Relaxed structures from a DFT study of an O vacancy holding one H in amorphous Ga-Zn oxide (Ga:Zn = 5:1)

They can include metastable forms and reference structures, such as a clean host or a free molecule. Learned potentials proposed many of the starting structures, and made any amorphous part.

A periodic cell (Ga60HO101Zn12, charge -1), relaxed in r2SCAN:
174
Lattice="12.8299 0 0 0 12.8299 0 0 0 12.8299" pbc="T T T"
Ga 5.667 3.506 0.036
O 9.535 8.463 0.038
O 10.136 4.691 0.14
Ga 1.206 7.569 0.073
O 10.03 12.316 0.089
O 0.125 3.932 0.31
O 12.216 6.585 0.257
Ga 5.528 6.787 0.41
Ga 0.397 2.057 0.451
O 2.913 3.142 0.464
Ga 11.24 8.174 0.517
O 3.904 0.595 0.729
O 4.819 5.08 0.784
O 0.05 11.581 0.756
O 11.497 1.499 0.998
Ga 8.628 4.041 0.96
O 4.213 7.925 0.959
Ga 7.188 1.26 1.069
Ga 2.987 4.93 1.059
Ga 3.8 11.702 1.096
O 8.863 2.181 1.157
Ga 11.707 4.977 1.247
O 5.554 11.026 1.192
Ga 8.829 11.389 1.289
Ga 8.395 8.241 1.43
Ga 11.527 12.52 1.54
O 5.919 2.529 1.564
O 6.891 7.13 1.58
O 2.798 10.251 1.552
Ga 3.172 1.82 1.759
Zn 0.83 9.961 1.803
O 1.535 7.936 1.939
O 1.36 1.491 2.05
O 7.576 12.614 2.079
O 7.995 9.907 2.177
O 11.328 8.742 2.307
O 9.168 6.934 2.548
O 10.293 11.466 2.497
Zn 10.272 2.134 2.627
O 8.011 4.447 2.602
Zn 3.54 8.68 2.61
O 11.084 3.864 2.688
O 2.24 5.105 2.744
Ga 6.542 10.979 2.823
O 12.15 6.088 2.915
Ga 7.449 6.153 3.148
Ga 1.12 6.579 3.107
Zn 6.39 3.436 3.226
O 12 0.483 3.346
O 3.689 2.433 3.388
Ga 10.682 7.431 3.431
O 12.82 10.443 3.526
O 4.505 12.371 3.527
O 5.366 9.771 3.748
Ga 10.982 10.247 3.691
Ga 0.881 0.995 3.807
O 5.962 5.14 3.933
O 9.466 1.128 4.185
O 6.39 1.776 4.242
Zn 2.349 3.732 4.15
O 2.764 9.748 4.245
Ga 11.38 4.78 4.278
Ga 4.636 1.17 4.356
O 4.215 7.369 4.414
Ga 7.753 0.596 4.545
O 7.215 11.656 4.519
O 7.298 7.373 4.586
O 10.07 8.897 4.572
Ga 4.166 10.948 4.619
O 0.987 2.546 4.772
O 1.387 7.07 4.829
Ga 1.204 10.731 4.798
O 1.78 12.479 4.766
Ga 10.978 0.322 4.878
O 10.526 6.309 4.936
Ga 4.715 5.719 5.086
Ga 5.754 8.452 5.056
O 10.915 11.405 5.413
O 10.596 3.529 5.479
O 0.04 4.802 5.517
Ga 2.701 8.278 5.539
Ga 8.578 8.384 5.546
O 3.542 4.388 5.603
Ga 12.4 2.972 6.006
O 7.093 9.361 6.045
O 12.205 1.033 6.069
O 3.913 1.43 6.078
O 1.273 9.615 6.239
Ga 7.239 11.292 6.394
O 4.134 11.437 6.385
O 7.487 0.397 6.471
Ga 1.103 5.986 6.517
O 4.418 8.826 6.461
Ga 10.924 6.787 6.644
Zn 2.684 12.773 6.607
Ga 4.248 3.1 6.726
O 6.146 3.259 6.931
O 5.395 6.112 6.873
O 2.56 7.093 7.019
O 9.463 7.816 7.078
O 12.614 7.276 7.23
O 8.827 10.679 7.21
Ga 10.539 11.247 7.239
Ga 9.995 3.882 7.273
O 8.42 5.263 7.43
Ga 7.28 1.856 7.538
Ga 6.673 4.965 7.586
Ga 0.258 9.028 7.615
O 1.156 12.246 7.731
O 11.676 2.914 7.756
Ga 12.541 0.662 7.904
Ga 4.216 7.254 7.871
Ga 4.597 10.255 7.874
O 8.939 2.489 7.95
O 1.257 4.711 7.96
O 10.786 5.492 7.969
O 11.511 9.901 8.089
O 6.378 10.814 8.065
O 10.899 12.734 8.276
O 3.867 3.419 8.513
Ga 7.809 9.629 8.464
Ga 9.074 6.659 8.706
O 7.51 7.843 8.966
O 4.586 8.69 8.996
Zn 0.062 3.477 9.128
Ga 2.646 4.779 9.143
O 1.31 9.324 9.079
O 3.517 11.33 9.106
O 6.379 1.608 9.194
Ga 1.671 11.147 9.157
Zn 9.877 1.334 9.282
O 0.442 1.559 9.354
O 6.392 4.608 9.418
O 3.583 6.302 9.398
Zn 12.06 6.318 9.384
Ga 5.34 3.094 9.606
O 10.57 7.556 9.611
Ga 10.622 9.34 9.691
O 8.938 10.081 9.856
Zn 2.275 7.75 9.986
O 8.747 0.055 10.314
O 8.979 5.458 10.296
Zn 5.968 8.102 10.251
O 0.817 6.509 10.401
O 11.962 4.57 10.527
Ga 7.034 0.584 10.649
O 3.166 0.998 10.577
O 1.914 3.843 10.625
Ga 3.988 12.227 10.699
O 0.931 11.754 10.759
O 9.932 2.535 10.866
Ga 7.27 5.32 10.918
O 5.84 12.029 10.878
O 11.098 10.527 11.038
Ga 0.388 0.801 11.053
Ga 10.239 4.313 11.116
H 11.632 0.44 11.182
Ga 9.376 11.378 11.237
O 4.708 3.273 11.302
Ga 2.966 2.526 11.499
O 6.175 6.634 11.508
Ga 0.703 5.029 11.613
O 2.345 8.507 11.749
O 5.527 9.207 11.781
Ga 12.696 10.774 11.932
O 3.62 11.109 12.104
O 6.808 1.539 12.152
Ga 6.201 10.813 12.272
Zn 10.081 1.413 12.393
O 8 10.957 12.438
O 7.322 4.285 12.455
Ga 3.773 9.269 12.529
O 2.014 5.884 12.706
O 12.781 9.078 12.725

A periodic cell (Ga60HO101Zn12, charge -1), relaxed in HSE06:
174
Lattice="12.8299 0 0 0 12.8299 0 0 0 12.8299" pbc="T T T"
Ga 5.653 3.537 0.049
O 10.138 4.688 0.141
Ga 1.209 7.573 0.072
O 9.536 8.445 0.055
O 10.005 12.328 0.09
O 0.127 3.933 0.309
O 12.219 6.596 0.261
Ga 5.529 6.8 0.426
Ga 0.381 2.053 0.451
O 2.931 3.129 0.467
Ga 11.243 8.178 0.521
O 3.918 0.568 0.734
O 12.828 11.597 0.732
O 4.791 5.109 0.774
O 4.258 8.031 0.901
O 11.482 1.508 1.004
Ga 8.628 4.054 0.963
Ga 7.184 1.28 1.074
Ga 2.964 4.912 1.058
Ga 3.771 11.674 1.086
O 8.855 2.201 1.179
Ga 11.716 4.985 1.244
O 5.528 11.002 1.189
Ga 8.812 11.397 1.291
Ga 8.393 8.254 1.444
Ga 11.496 12.533 1.533
O 5.922 2.553 1.563
O 6.892 7.131 1.589
Ga 3.166 1.789 1.748
O 2.676 10.416 1.728
Zn 0.76 10.005 1.798
O 1.563 7.93 1.928
O 1.355 1.478 2.037
O 7.546 12.614 2.053
O 7.973 9.921 2.167
O 11.334 8.751 2.303
Zn 3.462 8.781 2.518
O 10.28 11.469 2.494
Zn 10.268 2.161 2.642
O 8.026 4.467 2.603
O 9.163 6.958 2.566
O 11.094 3.884 2.69
O 2.236 5.09 2.742
Ga 6.521 11.001 2.831
O 12.165 6.101 2.905
Ga 1.136 6.576 3.103
Zn 6.426 3.438 3.235
Ga 7.452 6.161 3.159
O 11.998 0.481 3.344
O 3.676 2.389 3.381
Ga 10.69 7.444 3.426
O 12.795 10.44 3.551
O 4.569 12.358 3.572
Ga 10.963 10.267 3.707
Ga 0.884 0.981 3.795
O 5.379 9.778 3.765
O 5.983 5.136 3.947
O 9.469 1.138 4.199
Zn 2.367 3.711 4.153
O 6.405 1.785 4.252
Ga 11.403 4.794 4.275
O 2.786 9.722 4.274
Ga 4.654 1.169 4.362
O 4.238 7.345 4.453
O 7.242 11.667 4.521
Ga 7.761 0.607 4.575
O 7.298 7.37 4.598
O 10.062 8.903 4.562
Ga 4.174 10.936 4.635
O 0.981 2.532 4.758
O 1.404 7.055 4.824
Ga 1.223 10.71 4.777
O 1.781 12.464 4.753
Ga 10.984 0.33 4.877
O 10.562 6.322 4.928
Ga 4.74 5.704 5.105
Ga 5.754 8.449 5.054
O 10.883 11.421 5.413
O 10.609 3.544 5.471
O 0.059 4.794 5.507
Ga 2.726 8.25 5.529
Ga 8.578 8.384 5.539
O 3.575 4.36 5.599
Ga 12.404 2.97 5.994
O 7.1 9.365 6.038
O 12.206 1.034 6.073
O 3.929 1.424 6.081
O 1.261 9.608 6.224
Ga 7.245 11.288 6.387
O 4.121 11.415 6.402
O 7.48 0.398 6.485
Ga 1.1 5.988 6.515
O 4.43 8.813 6.474
Ga 10.927 6.787 6.641
Zn 2.686 12.763 6.591
Ga 4.265 3.086 6.737
O 5.399 6.091 6.896
O 6.155 3.254 6.962
O 2.561 7.085 7.015
O 9.464 7.805 7.061
O 12.614 7.276 7.219
O 8.827 10.684 7.211
Ga 10.535 11.25 7.237
Ga 10.007 3.875 7.266
O 8.423 5.254 7.444
Ga 7.29 1.853 7.555
Ga 6.68 4.96 7.606
Ga 0.249 9.031 7.592
O 11.683 2.925 7.737
O 1.167 12.247 7.74
Ga 12.548 0.649 7.901
O 8.95 2.484 7.947
Ga 4.214 7.247 7.865
Ga 4.601 10.239 7.883
O 1.262 4.707 7.956
O 10.783 5.492 7.959
O 11.503 9.899 8.081
O 6.38 10.803 8.057
O 10.905 12.732 8.268
O 3.88 3.407 8.523
Ga 7.816 9.634 8.451
Ga 9.081 6.651 8.695
O 7.536 7.844 8.942
O 4.594 8.671 8.995
Zn 0.059 3.473 9.118
Ga 2.65 4.762 9.134
O 1.298 9.321 9.056
O 3.517 11.305 9.137
O 6.386 1.617 9.207
Ga 1.671 11.136 9.153
Zn 9.877 1.325 9.291
O 0.425 1.556 9.35
O 6.398 4.618 9.44
O 3.564 6.293 9.383
Zn 12.037 6.307 9.395
Ga 5.356 3.105 9.615
O 10.562 7.56 9.595
Ga 10.611 9.341 9.678
O 8.935 10.085 9.846
Zn 2.23 7.724 9.948
Zn 6.017 8.076 10.209
O 8.731 0.045 10.308
O 8.983 5.459 10.307
O 0.792 6.497 10.408
O 11.959 4.556 10.527
O 3.101 0.964 10.632
O 1.926 3.843 10.628
Ga 7.029 0.592 10.661
Ga 3.959 12.213 10.728
O 0.924 11.738 10.751
O 9.935 2.532 10.874
Ga 7.28 5.333 10.937
O 5.806 12.072 10.934
Ga 0.401 0.791 11.045
O 11.082 10.514 11.036
Ga 10.239 4.306 11.12
H 11.643 0.409 11.184
Ga 9.369 11.378 11.233
O 4.717 3.239 11.311
Ga 2.966 2.525 11.502
O 6.183 6.647 11.523
Ga 0.703 5.021 11.609
O 2.35 8.473 11.716
O 5.586 9.254 11.672
Ga 12.674 10.781 11.921
O 3.587 11.051 12.115
O 6.857 1.558 12.155
Ga 3.851 9.213 12.335
Ga 6.213 10.835 12.29
Zn 10.053 1.427 12.413
O 8.006 10.948 12.436
O 7.312 4.305 12.473
O 2.002 5.88 12.712
O 12.789 9.088 12.728

A periodic cell (Ga60HO101Zn12, charge +1), relaxed in r2SCAN:
174
Lattice="12.8299 0 0 0 12.8299 0 0 0 12.8299" pbc="T T T"
Ga 5.402 3.615 0.033
O 12.186 6.91 0.018
Ga 1.225 7.618 0.016
O 10.016 4.832 0.117
O 9.562 8.645 0.094
O 0.032 9.397 0.125
Ga 5.515 6.815 0.339
O 0.176 12.155 0.255
O 2.909 3.178 0.508
O -0.001 4.156 0.497
Ga 11.274 8.478 0.543
O 11.495 1.627 0.678
O 4.194 7.937 0.839
Ga 8.473 4.124 0.858
O 4.752 5.158 0.853
Ga 11.602 5.432 0.985
O 2.81 0.417 1.085
Ga 7.203 1.235 1.057
Ga 2.902 4.966 1.054
O 5.594 11.291 1.099
Ga 3.791 11.784 1.091
O 8.792 2.301 1.208
Ga 8.895 11.373 1.186
Ga 11.561 12.703 1.333
O 5.814 2.413 1.356
Ga 8.394 8.251 1.43
O 2.91 10.173 1.363
O 6.936 7.058 1.489
Ga 12.448 2.757 1.719
Ga 2.79 1.983 1.901
O 1.536 7.879 1.852
Zn 1.019 9.841 1.886
O 7.995 9.933 2.137
O 7.696 12.614 2.058
O 10.457 11.414 2.259
O 11.381 8.682 2.383
O 9.176 6.899 2.508
O 8.121 4.355 2.645
Zn 3.756 8.67 2.552
O 1.119 2.298 2.738
O 2.221 5.139 2.748
O 12.059 6.026 2.747
Ga 6.575 11.056 2.752
O 11.21 3.532 2.945
Zn 9.444 2.727 3.017
Ga 1.072 6.563 3.045
O 12.064 0.538 3.126
Zn 5.956 3.397 3.062
Ga 7.462 6.102 3.111
O 3.789 2.532 3.339
O 0.05 10.517 3.414
O 4.531 12.355 3.385
Ga 10.67 7.343 3.454
O 5.383 9.759 3.593
Ga 11.021 10.202 3.58
O 5.946 5.128 3.786
O 6.365 1.774 4.07
O 2.793 9.812 4.108
Zn 2.234 3.744 4.218
Ga 0.705 1.121 4.314
Ga 4.618 1.141 4.251
O 9.333 1.272 4.272
O 4.238 7.379 4.301
Ga 11.587 4.636 4.382
Ga 10.87 0.29 4.518
O 7.307 7.337 4.529
Ga 4.226 10.962 4.528
O 7.142 11.68 4.493
Ga 7.653 0.612 4.585
O 10.109 8.825 4.564
O 1.302 7.307 4.681
Ga 1.254 10.805 4.707
O 1.849 12.527 4.767
O 10.648 6.158 4.934
Ga 5.776 8.458 4.947
Ga 4.748 5.728 5.002
O 0.466 4.826 5.087
O 10.723 11.394 5.165
Ga 2.745 8.372 5.41
O 1.405 2.43 5.49
O 3.605 4.405 5.526
Ga 8.566 8.396 5.495
O 12.19 0.853 5.678
O 7.086 9.383 5.919
O 4.087 1.363 6.016
O 11.126 3.628 5.963
O 1.33 9.729 6.183
Ga 1.127 6.166 6.272
O 4.446 8.837 6.333
O 4.226 11.429 6.29
Ga 7.194 11.282 6.365
O 7.448 0.39 6.473
Ga 4.246 3.07 6.622
Ga 0.205 3.389 6.564
Zn 2.811 12.81 6.572
Ga 10.88 6.777 6.652
O 6.164 3.223 6.832
O 5.409 6.1 6.809
O 2.569 7.167 6.852
O 9.393 7.749 7.037
Ga 10.496 11.241 7.034
O 12.594 7.294 7.076
Ga 9.795 4.027 7.242
O 8.798 10.664 7.165
O 8.323 5.255 7.449
Ga 12.569 0.573 7.469
Ga 7.297 1.875 7.519
Ga 0.26 9.042 7.473
O 1.157 4.732 7.585
Ga 6.555 4.875 7.633
O 9.038 2.464 7.833
Ga 4.172 7.151 7.796
Ga 4.607 10.169 7.755
O 1.272 12.401 7.758
O 11.484 9.892 7.9
O 10.782 5.438 7.979
O 6.364 10.756 8.029
O 10.96 12.731 8.033
O 12.645 2.312 8.072
O 3.74 3.346 8.382
Ga 7.813 9.647 8.469
Ga 8.98 6.711 8.738
O 7.456 7.87 8.949
O 4.511 8.598 8.906
Ga 2.435 4.654 8.958
O 1.248 9.318 8.991
O 3.558 11.258 8.978
Ga 1.712 11.118 9.064
Zn 9.961 1.275 9.171
O 6.476 1.584 9.166
O 3.405 6.177 9.221
O 6.204 4.389 9.393
Zn 12.017 6.202 9.351
O 10.575 7.531 9.521
Ga 10.681 9.328 9.541
Ga 5.031 2.724 9.636
O 8.994 10.009 9.823
Zn 12.703 2.821 9.903
Zn 2.248 7.708 9.893
O 8.889 12.762 10.075
O 3.865 1.172 10.223
O 0.841 6.361 10.213
Zn 5.886 8.115 10.215
O 8.833 5.456 10.271
Ga 7.194 0.48 10.488
O 1.725 3.672 10.483
Ga 4.179 12.209 10.461
O 11.89 4.512 10.615
O 1.135 11.711 10.71
O 5.996 11.949 10.729
O 9.867 2.55 10.767
Ga 7.072 5.201 10.803
O 11.193 10.482 10.919
O 12.403 1.248 10.983
Ga 10.11 4.329 11.079
Ga 9.439 11.33 11.158
O 4.511 3.31 11.318
O 6.082 6.604 11.421
Ga 2.82 2.288 11.501
Ga 0.729 4.994 11.531
O 2.279 8.564 11.644
O 5.464 9.261 11.735
H 11.934 1.544 11.797
Ga 12.766 10.824 11.794
Ga 1.163 0.49 11.854
O 3.703 11.315 12.017
O 7.434 1.24 12.099
Ga 6.239 10.834 12.214
Zn 9.615 1.446 12.343
O 7.15 4.235 12.405
O 8.049 10.925 12.368
Ga 3.699 9.38 12.477
O 1.964 5.887 12.618
O 10.066 12.37 12.759

A periodic cell (Ga60HO101Zn12, charge +1), relaxed in HSE06:
174
Lattice="12.8299 0 0 0 12.8299 0 0 0 12.8299" pbc="T T T"
Ga 5.403 3.618 0.043
O 12.174 6.912 0.02
Ga 1.212 7.602 0.005
O 10.014 4.828 0.123
O 9.56 8.639 0.11
O 0.021 9.396 0.115
O 0.16 12.158 0.244
Ga 5.517 6.809 0.342
O 2.909 3.167 0.507
O 12.814 4.149 0.493
Ga 11.272 8.477 0.548
O 11.488 1.62 0.684
O 4.738 5.16 0.839
O 4.212 7.944 0.841
Ga 8.471 4.126 0.862
Ga 11.605 5.433 0.981
O 2.814 0.405 1.09
Ga 7.206 1.242 1.056
Ga 2.894 4.951 1.052
O 5.583 11.296 1.094
Ga 3.781 11.772 1.054
O 8.79 2.309 1.215
Ga 8.887 11.373 1.189
Ga 11.554 12.698 1.334
O 5.835 2.43 1.368
Ga 8.387 8.259 1.438
O 2.915 10.164 1.351
O 6.935 7.061 1.491
Ga 12.438 2.757 1.716
O 1.516 7.859 1.834
Ga 2.775 1.971 1.895
Zn 1.021 9.813 1.88
O 7.684 12.614 2.047
O 7.975 9.942 2.13
O 10.452 11.405 2.256
O 11.377 8.676 2.384
O 9.163 6.91 2.52
Zn 3.807 8.701 2.549
O 8.111 4.362 2.645
O 1.102 2.271 2.717
O 2.207 5.125 2.739
O 12.053 6.023 2.742
Ga 6.565 11.077 2.755
Zn 9.46 2.714 3.016
O 11.216 3.528 2.958
Ga 1.07 6.555 3.038
O 12.051 0.525 3.128
Zn 6.047 3.408 3.075
Ga 7.458 6.117 3.114
O 3.764 2.511 3.334
O 0.054 10.505 3.406
O 4.558 12.358 3.413
Ga 10.665 7.343 3.452
O 5.387 9.769 3.602
Ga 11.026 10.2 3.574
O 5.957 5.139 3.796
O 6.368 1.784 4.091
O 2.803 9.819 4.108
Ga 4.619 1.154 4.248
Zn 2.255 3.734 4.216
Ga 0.693 1.117 4.304
O 9.33 1.259 4.274
O 4.255 7.381 4.309
Ga 11.589 4.641 4.386
Ga 10.868 0.28 4.522
O 7.304 7.345 4.537
Ga 4.229 10.966 4.541
O 7.146 11.691 4.498
Ga 7.65 0.619 4.606
O 10.103 8.827 4.553
O 1.321 7.297 4.668
Ga 1.256 10.799 4.695
O 1.832 12.524 4.766
O 10.659 6.165 4.932
Ga 4.761 5.732 5.011
Ga 5.781 8.469 4.955
O 0.46 4.835 5.095
O 10.732 11.389 5.167
Ga 2.754 8.368 5.395
O 1.381 2.437 5.466
O 3.631 4.396 5.522
Ga 8.57 8.396 5.491
O 12.186 0.85 5.674
O 7.098 9.392 5.913
O 4.082 1.374 6.01
O 11.123 3.642 5.97
O 1.318 9.719 6.162
Ga 1.128 6.174 6.266
O 4.448 8.846 6.325
O 4.214 11.426 6.299
Ga 7.205 11.284 6.364
O 7.447 0.395 6.484
Ga 4.266 3.069 6.623
Ga 0.206 3.397 6.558
Zn 2.806 12.811 6.562
Ga 10.883 6.777 6.652
O 5.406 6.093 6.824
O 2.58 7.164 6.832
O 6.175 3.223 6.85
O 9.392 7.742 7.026
Ga 10.502 11.239 7.033
O 12.595 7.301 7.061
Ga 9.795 4.033 7.248
O 8.803 10.671 7.167
Ga 12.571 0.577 7.46
Ga 7.305 1.876 7.533
O 8.322 5.255 7.466
Ga 0.259 9.047 7.461
O 1.168 4.733 7.577
Ga 6.556 4.876 7.649
O 9.041 2.471 7.837
Ga 4.164 7.149 7.795
Ga 4.61 10.168 7.754
O 1.268 12.402 7.76
O 11.485 9.892 7.9
O 10.777 5.446 7.978
O 6.367 10.752 8.018
O 10.967 12.731 8.024
O 12.657 2.313 8.062
O 3.759 3.348 8.382
Ga 7.818 9.652 8.463
Ga 8.979 6.715 8.738
Ga 2.447 4.639 8.942
O 4.53 8.59 8.89
O 7.469 7.881 8.952
O 1.252 9.325 8.97
O 3.557 11.25 8.983
Ga 1.712 11.122 9.064
Zn 9.956 1.268 9.173
O 6.487 1.591 9.179
O 3.376 6.181 9.208
O 6.206 4.395 9.407
Zn 11.99 6.206 9.376
O 10.562 7.544 9.513
Ga 10.673 9.337 9.536
Ga 5.037 2.719 9.644
O 8.993 10.022 9.815
Zn 12.717 2.821 9.896
Zn 2.219 7.705 9.894
O 8.884 12.763 10.087
O 3.869 1.168 10.214
O 0.807 6.385 10.246
Zn 5.893 8.117 10.217
O 8.837 5.454 10.278
Ga 7.195 0.484 10.501
O 1.731 3.679 10.472
Ga 4.182 12.208 10.455
O 11.887 4.506 10.618
O 1.118 11.704 10.706
O 5.993 11.962 10.745
O 9.873 2.55 10.774
Ga 7.079 5.205 10.813
O 11.182 10.482 10.917
O 12.411 1.263 10.993
Ga 10.111 4.324 11.087
Ga 9.432 11.329 11.163
O 4.523 3.282 11.331
O 6.092 6.606 11.428
Ga 2.826 2.279 11.499
Ga 0.729 4.99 11.521
O 2.28 8.544 11.651
O 5.458 9.272 11.728
Ga 1.158 0.48 11.846
H 11.944 1.556 11.804
Ga 12.749 10.826 11.794
O 3.694 11.305 12
O 7.438 1.244 12.105
Ga 6.237 10.834 12.217
Zn 9.62 1.445 12.351
O 7.148 4.243 12.415
O 8.045 10.922 12.368
Ga 3.697 9.367 12.473
O 1.947 5.87 12.626
O 10.056 12.363 12.766

A periodic cell (Ga60HO101Zn12, charge +1), relaxed in r2SCAN:
174
Lattice="12.8299 0 0 0 12.8299 0 0 0 12.8299" pbc="T T T"
O 12.208 6.787 0.046
Ga 1.256 7.574 0.032
O 9.544 8.511 0.026
O 0.05 9.215 0.021
O 10.007 4.847 0.163
O 2.773 3.009 0.445
Ga 5.501 6.662 0.387
O 12.804 4.101 0.457
Ga 11.262 8.358 0.478
O 11.861 1.419 0.582
O 0.287 11.765 0.618
O 4.758 4.972 0.822
Ga 8.555 3.944 0.871
O 4.208 7.829 0.877
Ga 7.284 1.198 0.976
O 8.903 2.147 1.033
Ga 2.92 4.832 0.99
H 1.64 12.591 0.96
Ga 11.591 5.346 1.06
O 5.622 11.222 1.134
Ga 8.927 11.377 1.216
Ga 3.838 11.671 1.218
O 2.528 0.164 1.256
Ga 8.4 8.171 1.395
O 2.915 10.089 1.398
Ga 11.643 12.576 1.434
O 5.92 2.392 1.464
O 6.939 6.982 1.509
Ga 12.419 2.727 1.696
Zn 0.937 9.892 1.792
Ga 2.624 1.891 1.865
O 1.554 7.851 1.887
O 7.689 12.573 2.03
O 8.037 9.868 2.109
O 11.343 8.698 2.309
O 10.416 11.431 2.358
O 9.196 6.851 2.524
Zn 3.628 8.52 2.569
O 8.136 4.264 2.65
O 2.221 5.038 2.701
Ga 6.63 10.956 2.746
O 1.056 2.28 2.763
O 11.18 3.572 2.83
O 12.091 6.004 2.778
Ga 1.091 6.491 3.023
Zn 6.133 3.387 3.08
Ga 7.501 6.072 3.123
O 12.082 0.484 3.17
O 3.734 2.373 3.213
O 4.376 12.3 3.307
Ga 10.681 7.405 3.435
O 0.039 10.425 3.43
Zn 9.385 2.994 3.569
O 5.381 9.722 3.595
Ga 11.013 10.21 3.613
O 6.008 5.102 3.822
O 6.33 1.751 4.126
Zn 2.438 3.666 4.116
O 2.777 9.731 4.136
Ga 4.605 1.083 4.198
O 9.306 1.166 4.195
Ga 0.698 1.108 4.33
O 4.241 7.323 4.342
Ga 11.439 4.667 4.37
O 7.316 7.314 4.547
O 10.05 8.88 4.527
Ga 4.211 10.902 4.504
O 7.048 11.674 4.479
Ga 10.869 0.299 4.554
Ga 7.634 0.582 4.578
O 1.366 7.108 4.714
Ga 1.231 10.737 4.719
O 1.775 12.475 4.801
O 10.797 6.341 4.932
Ga 5.778 8.434 4.949
Ga 4.818 5.693 5.048
O 10.828 11.407 5.223
O 10.045 3.781 5.317
O 1.637 2.381 5.404
O 0.168 4.697 5.37
O 3.722 4.3 5.489
Ga 2.743 8.315 5.451
Ga 8.563 8.39 5.511
O 12.156 1.061 5.671
O 7.079 9.385 5.9
O 4.139 1.29 5.991
O 1.288 9.649 6.181
Ga 1.092 6.155 6.347
O 4.156 11.375 6.268
O 4.46 8.789 6.372
Ga 7.188 11.268 6.353
O 7.483 0.362 6.471
Ga 4.362 2.985 6.623
Ga 0.653 3.355 6.587
Zn 2.787 12.798 6.553
Ga 10.877 6.754 6.695
O 6.251 3.198 6.865
O 5.388 6.064 6.87
O 2.525 7.204 6.945
O 9.381 7.733 7.048
Ga 9.617 4.049 7.102
Ga 10.494 11.23 7.064
O 12.594 7.268 7.201
O 8.79 10.648 7.168
Ga 12.503 0.64 7.48
Ga 0.262 9.033 7.537
Ga 7.379 1.823 7.571
O 1.431 4.731 7.584
O 8.271 5.335 7.578
Ga 6.526 4.846 7.721
O 10.925 5.222 7.757
Ga 4.178 7.199 7.813
Ga 4.578 10.187 7.777
O 1.229 12.462 7.765
O 12.688 2.429 7.922
O 9.077 2.479 7.916
O 11.483 9.888 7.946
O 6.336 10.79 8.008
O 10.905 12.765 7.978
O 3.822 3.284 8.39
Ga 7.791 9.736 8.527
Ga 8.868 6.793 8.779
O 4.485 8.644 8.947
Ga 2.613 4.652 9.014
O 7.408 7.97 8.998
O 1.252 9.368 9.036
O 3.522 11.302 9.01
Ga 1.669 11.178 9.079
O 6.452 1.513 9.161
O 3.488 6.213 9.284
Zn 11.999 6.178 9.264
Zn 10.107 1.319 9.373
O 6.218 4.331 9.469
O 10.545 7.502 9.452
Ga 10.684 9.313 9.58
Ga 5.064 2.669 9.7
Zn 12.588 2.973 9.76
O 9.026 10.081 9.835
Zn 2.251 7.722 9.912
O 0.79 6.431 10.225
O 8.894 0.04 10.265
O 3.812 1.142 10.322
O 12.053 1.212 10.321
O 8.804 5.552 10.319
Zn 5.836 8.103 10.269
O 1.702 3.732 10.442
Ga 4.189 12.181 10.532
Ga 7.158 0.506 10.576
O 11.833 4.574 10.582
O 1.009 11.773 10.719
O 6.021 11.861 10.675
O 9.707 2.649 10.909
Ga 7.071 5.185 10.866
O 11.214 10.445 10.982
Ga 10.06 4.41 11.12
Ga 9.489 11.363 11.205
Ga 0.725 0.794 11.267
O 4.458 3.341 11.325
Ga 2.735 2.33 11.426
Ga 0.663 5.05 11.523
O 6.055 6.577 11.453
O 2.347 8.523 11.679
O 5.493 9.245 11.8
Ga 12.806 10.779 11.876
O 6.668 1.341 12.096
O 3.736 11.317 12.111
Ga 6.259 10.835 12.221
Zn 10.164 1.497 12.374
O 8.072 10.988 12.393
O 7.194 4.22 12.453
Ga 3.752 9.315 12.541
O 1.975 5.829 12.617
Ga 5.526 3.397 12.814
O 10.181 12.325 12.809
